Relaxed crystal structures

KGd2Cl4 (C2/m), relaxed in r2SCAN:
{"group": "C2/m", "cell": {"a": 15.517, "b": 3.94, "c": 14.138, "beta": 118.87}, "sites": [["Gd", "4i", 0.1202, 0, 0.0286], ["Gd", "4i", 0.5508, 0, 0.2182], ["K", "4i", 0.865, 0, 0.4399], ["Cl", "4i", 0.3459, 0, 0.0914], ["Cl", "4i", 0.7134, 0, 0.185], ["Cl", "4i", 0.1802, 0, 0.3652], ["Cl", "4i", 0.4873, 0, 0.3688]]}

K2Gd3YCl8 (P-1), relaxed in r2SCAN:
{"group": "P-1", "cell": {"a": 7.985, "b": 7.839, "c": 14.133, "alpha": 90, "beta": 117.69, "gamma": 75.79}, "sites": [["Gd", "2i", 0.2386, 0.1906, 0.0282], ["Y", "2i", 0.2342, 0.6912, 0.0303], ["Gd", "2i", 0.1023, 0.9741, 0.2182], ["Gd", "2i", 0.1024, 0.4747, 0.2186], ["K", "2i", 0.73, 0.8174, 0.4402], ["K", "2i", 0.7301, 0.3176, 0.4396], ["Cl", "2i", 0.6937, 0.0832, 0.0894], ["Cl", "2i", 0.6958, 0.5694, 0.09], ["Cl", "2i", 0.4273, 0.8899, 0.1834], ["Cl", "2i", 0.4261, 0.3966, 0.1837], ["Cl", "2i", 0.3629, 0.159, 0.3653], ["Cl", "2i", 0.3618, 0.6599, 0.3662], ["Cl", "2i", 0.9725, 0.0067, 0.3679], ["Cl", "2i", 0.9732, 0.507, 0.3685]]}

KGdYCl4 (P1), relaxed in r2SCAN:
{"group": "P1", "cell": {"a": 7.954, "b": 7.825, "c": 14.09, "alpha": 90, "beta": 117.59, "gamma": 75.76}, "sites": [["Gd", "1a", 0.2386, 0.1906, 0.029], ["Gd", "1a", 0.7597, 0.81, 0.9696], ["Gd", "1a", 0.1012, 0.9742, 0.2177], ["Gd", "1a", 0.1008, 0.4753, 0.2179], ["Y", "1a", 0.2342, 0.6912, 0.0294], ["Y", "1a", 0.7666, 0.3085, 0.9686], ["Y", "1a", 0.8952, 0.0262, 0.7823], ["Y", "1a", 0.8949, 0.5262, 0.782], ["K", "1a", 0.7284, 0.8178, 0.4407], ["K", "1a", 0.7285, 0.318, 0.4401], ["K", "1a", 0.2682, 0.1833, 0.5601], ["K", "1a", 0.2681, 0.6827, 0.5607], ["Cl", "1a", 0.692, 0.0837, 0.0881], ["Cl", "1a", 0.6929, 0.5701, 0.0882], ["Cl", "1a", 0.3011, 0.9195, 0.9085], ["Cl", "1a", 0.2981, 0.4308, 0.9077], ["Cl", "1a", 0.4281, 0.889, 0.1838], ["Cl", "1a", 0.4266, 0.3973, 0.1842], ["Cl", "1a", 0.5708, 0.1114, 0.8151], ["Cl", "1a", 0.5716, 0.6031, 0.8148], ["Cl", "1a", 0.3615, 0.1594, 0.3656], ["Cl", "1a", 0.3605, 0.6601, 0.3667], ["Cl", "1a", 0.639, 0.8406, 0.6366], ["Cl", "1a", 0.6403, 0.3396, 0.6353], ["Cl", "1a", 0.9704, 0.0072, 0.368], ["Cl", "1a", 0.9707, 0.5076, 0.3684], ["Cl", "1a", 0.0242, 0.994, 0.6337], ["Cl", "1a", 0.0232, 0.4941, 0.633]]}

GdY3COCl4 (P3m1), relaxed in r2SCAN:
{"group": "P3m1", "cell": {"a": 3.751, "c": 19.066}, "sites": [["C", "1a", 0, 0, 0], ["Y", "1b", "1/3", "2/3", 0.0706], ["Cl", "1c", "2/3", "1/3", 0.1605], ["Cl", "1a", 0, 0, 0.3314], ["Gd", "1b", "1/3", "2/3", 0.4251], ["O", "1b", "1/3", "2/3", 0.5423], ["Y", "1c", "2/3", "1/3", 0.5781], ["Cl", "1a", 0, 0, 0.6682], ["Cl", "1b", "1/3", "2/3", 0.8393], ["Y", "1c", "2/3", "1/3", 0.9302]]}

Gd3YHf3O11 (P1), relaxed in r2SCAN:
{"group": "P1", "cell": {"a": 6.408, "b": 6.409, "c": 6.396, "alpha": 98.63, "beta": 99.29, "gamma": 99.46}, "sites": [["Gd", "1a", 0.141, 0.304, 0.603], ["Gd", "1a", 0.3044, 0.6158, 0.1442], ["Gd", "1a", 0.7093, 0.3991, 0.8627], ["Y", "1a", 0.3938, 0.8658, 0.6979], ["Hf", "1a", -0.0089, 0.0008, 0.0022], ["Hf", "1a", 0.6087, 0.1413, 0.2995], ["Hf", "1a", 0.8586, 0.6876, 0.3999], ["O", "1a", 0.3165, 0.9752, 0.0938], ["O", "1a", 0.0739, 0.3091, 0.9444], ["O", "1a", 0.9248, 0.0838, 0.3109], ["O", "1a", 0.6791, 0.0597, 0.9422], ["O", "1a", 0.9308, 0.6943, 0.0922], ["O", "1a", 0.0287, 0.9035, 0.6852], ["O", "1a", 0.8158, 0.4222, 0.547], ["O", "1a", 0.5924, 0.8328, 0.4094], ["O", "1a", 0.5891, 0.4291, 0.187], ["O", "1a", 0.1732, 0.6038, 0.4429], ["O", "1a", 0.4415, 0.1783, 0.5584]]}

KCaGd3Y2O5Cl6 (P31m), relaxed in r2SCAN:
{"group": "P31m", "cell": {"a": 6.638, "c": 11.095}, "sites": [["Gd", "3c", 0.3391, 0, 0.2], ["Y", "2b", "1/3", "2/3", 0.4537], ["Ca", "1a", 0, 0, 0.4627], ["K", "1a", 0, 0, 0.8233], ["O", "2b", "1/3", "2/3", 0.2469], ["O", "3c", 0.3441, 0, 0.4023], ["Cl", "3c", 0.6734, 0, 0.032], ["Cl", "3c", 0.6606, 0, 0.6186]]}

KCaGd4YO5Cl6 (P3), relaxed in r2SCAN:
{"group": "P3", "cell": {"a": 6.658, "c": 11.104}, "sites": [["Gd", "3d", 0.3396, 0.0003, 0.2], ["Gd", "1b", "1/3", "2/3", 0.4559], ["Y", "1c", "2/3", "1/3", 0.4534], ["Ca", "1a", 0, 0, 0.4626], ["K", "1a", 0, 0, 0.8242], ["O", "1b", "1/3", "2/3", 0.2467], ["O", "1c", "2/3", "1/3", 0.2465], ["O", "3d", 0.344, 0.0029, 0.4019], ["Cl", "3d", 0.6737, -0.0001, 0.0326], ["Cl", "3d", 0.6649, 1.0046, 0.6197]]}

KCaGd2Y3O5Cl6 (Cm), relaxed in r2SCAN:
{"group": "Cm", "cell": {"a": 19.741, "b": 3.836, "c": 10.996, "beta": 90.05}, "sites": [["Gd", "2a", 0.999, 0, 0.203], ["Gd", "2a", 0.671, 0, 0.2014], ["Y", "2a", 0.3344, 0, 0.1962], ["Ca", "2a", 0.5563, 0, 0.4644], ["Y", "2a", 0.2244, 0, 0.4578], ["Y", "2a", 0.8909, 0, 0.4545], ["K", "2a", 0.5561, 0, 0.8282], ["O", "2a", 0.9987, 0, 0.4005], ["O", "2a", 0.6715, 0, 0.4055], ["O", "2a", 0.3354, 0, 0.4045], ["O", "2a", 0.2246, 0, 0.2497], ["O", "2a", 0.8861, 0, 0.2467], ["Cl", "2a", 0.1113, 0, 0.0307], ["Cl", "2a", 0.7794, 0, 0.0338], ["Cl", "2a", 0.4451, 0, 0.0286], ["Cl", "2a", 0.1145, 0, 0.6297], ["Cl", "2a", 0.7801, 0, 0.6163], ["Cl", "2a", 0.4438, 0, 0.6229]]}

KCaLaGd2Y2O5Cl6 (Cm), relaxed in r2SCAN:
{"group": "Cm", "cell": {"a": 19.934, "b": 3.899, "c": 10.983, "beta": 91.45}, "sites": [["Gd", "2a", 0.999, 0, 0.203], ["Gd", "2a", 0.6662, 0, 0.2044], ["La", "2a", 0.3306, 0, 0.181], ["Ca", "2a", 0.5569, 0, 0.4655], ["Y", "2a", 0.225, 0, 0.457], ["Y", "2a", 0.8915, 0, 0.4511], ["K", "2a", 0.5607, 0, 0.826], ["O", "2a", 0.999, 0, 0.4005], ["O", "2a", 0.6715, 0, 0.4076], ["O", "2a", 0.3351, 0, 0.403], ["O", "2a", 0.2174, 0, 0.2506], ["O", "2a", 0.8878, 0, 0.2426], ["Cl", "2a", 0.1066, 0, 0.0332], ["Cl", "2a", 0.7637, 0, 0.0175], ["Cl", "2a", 0.4497, 0, 0.0225], ["Cl", "2a", 0.1171, 0, 0.629], ["Cl", "2a", 0.7838, 0, 0.6131], ["Cl", "2a", 0.4461, 0, 0.6193]]}

KSrGd2Y3O5Cl6 (Cm), relaxed in HSE06:
{"group": "Cm", "cell": {"a": 20.066, "b": 3.868, "c": 11.089, "beta": 90.45}, "sites": [["Gd", "2a", 0.999, 0, 0.203], ["Gd", "2a", 0.6743, 0, 0.2022], ["Y", "2a", 0.3357, 0, 0.1955], ["Sr", "2a", 0.56, 0, 0.4698], ["Y", "2a", 0.2302, 0, 0.4539], ["Y", "2a", 0.8918, 0, 0.4502], ["K", "2a", 0.5578, 0, 0.8313], ["O", "2a", 0.996, 0, 0.3979], ["O", "2a", 0.6799, 0, 0.4034], ["O", "2a", 0.338, 0, 0.4004], ["O", "2a", 0.2278, 0, 0.2476], ["O", "2a", 0.8867, 0, 0.2441], ["Cl", "2a", 0.1116, 0, 0.0335], ["Cl", "2a", 0.7804, 0, 0.0358], ["Cl", "2a", 0.4463, 0, 0.0314], ["Cl", "2a", 0.1239, 0, 0.6379], ["Cl", "2a", 0.7849, 0, 0.611], ["Cl", "2a", 0.4423, 0, 0.623]]}

KCaGd2Y3O5Cl6 (Cm), relaxed in HSE06:
{"group": "Cm", "cell": {"a": 19.788, "b": 3.839, "c": 12.935, "beta": 120.59}, "sites": [["Gd", "2a", 0.0667, 0, 0.203], ["Gd", "2a", 0.7356, 0, 0.1984], ["Y", "2a", 0.4011, 0, 0.1997], ["Ca", "2a", 0.7089, 0, 0.4594], ["Y", "2a", 0.3743, 0, 0.4515], ["Y", "2a", 0.0412, 0, 0.4513], ["K", "2a", 0.8306, 0, 0.8215], ["O", "2a", 0.1302, 0, 0.3977], ["O", "2a", 0.8048, 0, 0.4005], ["O", "2a", 0.4696, 0, 0.4022], ["O", "2a", 0.3084, 0, 0.2472], ["O", "2a", 0.9675, 0, 0.2456], ["Cl", "2a", 0.1248, 0, 0.044], ["Cl", "2a", 0.7919, 0, 0.0315], ["Cl", "2a", 0.4493, 0, 0.0248], ["Cl", "2a", 0.3219, 0, 0.6229], ["Cl", "2a", 0.9819, 0, 0.6084], ["Cl", "2a", 0.649, 0, 0.6175]]}

KCaGd2Y3O5Cl6 (Cm), relaxed in r2SCAN:
{"group": "Cm", "cell": {"a": 19.717, "b": 3.846, "c": 12.867, "beta": 121.1}, "sites": [["Gd", "2a", 0.0677, 0, 0.2], ["Gd", "2a", 0.3974, 0, 0.2021], ["Y", "2a", 0.7309, 0, 0.2005], ["Ca", "2a", 0.5987, 0, 0.4618], ["Y", "2a", 0.9288, 0, 0.4573], ["Y", "2a", 0.2616, 0, 0.4561], ["K", "2a", 0.7195, 0, 0.8261], ["O", "2a", 0.1352, 0, 0.3985], ["O", "2a", 0.4639, 0, 0.4052], ["O", "2a", 0.8001, 0, 0.4067], ["O", "2a", 0.8572, 0, 0.2488], ["O", "2a", 0.1985, 0, 0.2486], ["Cl", "2a", 0.8976, 0, 0.0355], ["Cl", "2a", 0.2285, 0, 0.0255], ["Cl", "2a", 0.5686, 0, 0.0353], ["Cl", "2a", 0.0964, 0, 0.6273], ["Cl", "2a", 0.4272, 0, 0.6163], ["Cl", "2a", 0.7645, 0, 0.6231]]}

KCaGd2Y3O5Br2Cl4 (Cm), relaxed in HSE06:
{"group": "Cm", "cell": {"a": 19.839, "b": 3.868, "c": 13.212, "beta": 120.64}, "sites": [["Gd", "2a", 0.072, 0, 0.2109], ["Gd", "2a", 0.3987, 0, 0.211], ["Y", "2a", 0.7342, 0, 0.2119], ["Ca", "2a", 0.5984, 0, 0.4616], ["Y", "2a", 0.9285, 0, 0.4574], ["Y", "2a", 0.2627, 0, 0.4579], ["K", "2a", 0.7167, 0, 0.8166], ["O", "2a", 0.1378, 0, 0.4024], ["O", "2a", 0.463, 0, 0.4079], ["O", "2a", 0.8012, 0, 0.4102], ["O", "2a", 0.8587, 0, 0.2558], ["O", "2a", 0.2018, 0, 0.2576], ["Br", "2a", 0.8986, 0, 0.0339], ["Br", "2a", 0.2242, 0, 0.0245], ["Cl", "2a", 0.5737, 0, 0.0548], ["Cl", "2a", 0.0948, 0, 0.6221], ["Cl", "2a", 0.4259, 0, 0.6116], ["Cl", "2a", 0.7632, 0, 0.6185]]}

NaSrGd2Y3O5Cl6 (Cm), relaxed in HSE06:
{"group": "Cm", "cell": {"a": 20.177, "b": 3.856, "c": 13.917, "beta": 132.35}, "sites": [["Gd", "2a", 0.0998, 0, 0.22], ["Gd", "2a", 0.4271, 0, 0.2213], ["Y", "2a", 0.7609, 0, 0.2182], ["Sr", "2a", 0.6783, 0, 0.5152], ["Y", "2a", 0.9945, 0, 0.4884], ["Y", "2a", 0.333, 0, 0.4914], ["Na", "2a", 0.7118, 0, 0.8586], ["O", "2a", 0.2019, 0, 0.4312], ["O", "2a", 0.5209, 0, 0.4383], ["O", "2a", 0.8632, 0, 0.4366], ["O", "2a", 0.892, 0, 0.2672], ["O", "2a", 0.2361, 0, 0.2683], ["Cl", "2a", 0.9008, 0, 0.044], ["Cl", "2a", 0.2309, 0, 0.0288], ["Cl", "2a", 0.5743, 0, 0.0469], ["Cl", "2a", 0.1876, 0, 0.6905], ["Cl", "2a", 0.5243, 0, 0.6667], ["Cl", "2a", 0.8697, 0, 0.668]]}

NaCaGd2Y3O5Br2Cl4 (Cm), relaxed in HSE06:
{"group": "Cm", "cell": {"a": 19.848, "b": 3.85, "c": 10.773, "beta": 101.8}, "sites": [["Gd", "2a", 0.0253, 0, 0.2292], ["Gd", "2a", 0.7002, 0, 0.2334], ["Y", "2a", 0.3631, 0, 0.2299], ["Ca", "2a", 0.6141, 0, 0.4996], ["Y", "2a", 0.283, 0, 0.4994], ["Y", "2a", 0.9485, 0, 0.4964], ["Na", "2a", 0.6532, 0, 0.845], ["O", "2a", 0.0478, 0, 0.4355], ["O", "2a", 0.7252, 0, 0.4458], ["O", "2a", 0.3879, 0, 0.4455], ["O", "2a", 0.2593, 0, 0.2821], ["O", "2a", 0.9177, 0, 0.2805], ["Br", "2a", 0.1181, 0, 0.0337], ["Br", "2a", 0.7872, 0, 0.0345], ["Cl", "2a", 0.4529, 0, 0.0619], ["Cl", "2a", 0.19, 0, 0.6771], ["Cl", "2a", 0.8566, 0, 0.6639], ["Cl", "2a", 0.5227, 0, 0.6696]]}

NaCaGd2Y3O5Br2Cl4 (Cm), relaxed in r2SCAN:
{"group": "Cm", "cell": {"a": 19.85, "b": 3.847, "c": 10.644, "beta": 101.9}, "sites": [["Gd", "2a", 0.0253, 0, 0.2292], ["Gd", "2a", 0.7008, 0, 0.2344], ["Y", "2a", 0.3635, 0, 0.2296], ["Ca", "2a", 0.6149, 0, 0.5033], ["Y", "2a", 0.2839, 0, 0.5047], ["Y", "2a", 0.9495, 0, 0.5012], ["Na", "2a", 0.6538, 0, 0.8479], ["O", "2a", 0.0491, 0, 0.4386], ["O", "2a", 0.7254, 0, 0.4497], ["O", "2a", 0.3886, 0, 0.4494], ["O", "2a", 0.2597, 0, 0.2838], ["O", "2a", 0.9183, 0, 0.2818], ["Br", "2a", 0.1178, 0, 0.0339], ["Br", "2a", 0.7874, 0, 0.0319], ["Cl", "2a", 0.4526, 0, 0.0583], ["Cl", "2a", 0.1908, 0, 0.6824], ["Cl", "2a", 0.8577, 0, 0.6717], ["Cl", "2a", 0.5239, 0, 0.6761]]}

NaCaGd2Y3O5Br2Cl4 (Cm), relaxed in r2SCAN:
{"group": "Cm", "cell": {"a": 6.637, "b": 11.514, "c": 10.663, "beta": 103.62}, "sites": [["Gd", "4b", 0.9061, 0.171, 0.223], ["Y", "2a", 0.416, 0, 0.2283], ["Y", "4b", 0.1788, 0.3339, 0.4954], ["Ca", "2a", 0.1806, 0, 0.5036], ["Na", "2a", 0.2744, 0, 0.8624], ["O", "4b", 0.0941, 0.3349, 0.274], ["O", "2a", 0.5015, 0, 0.4414], ["O", "4b", 0.985, 0.1732, 0.4401], ["Cl", "2a", 0.6718, 0, 0.0472], ["Cl", "4b", 0.677, 0.3415, 0.0456], ["Cl", "2a", 0.9069, 0, 0.6701], ["Br", "4b", 0.9213, 0.3302, 0.6918]]}
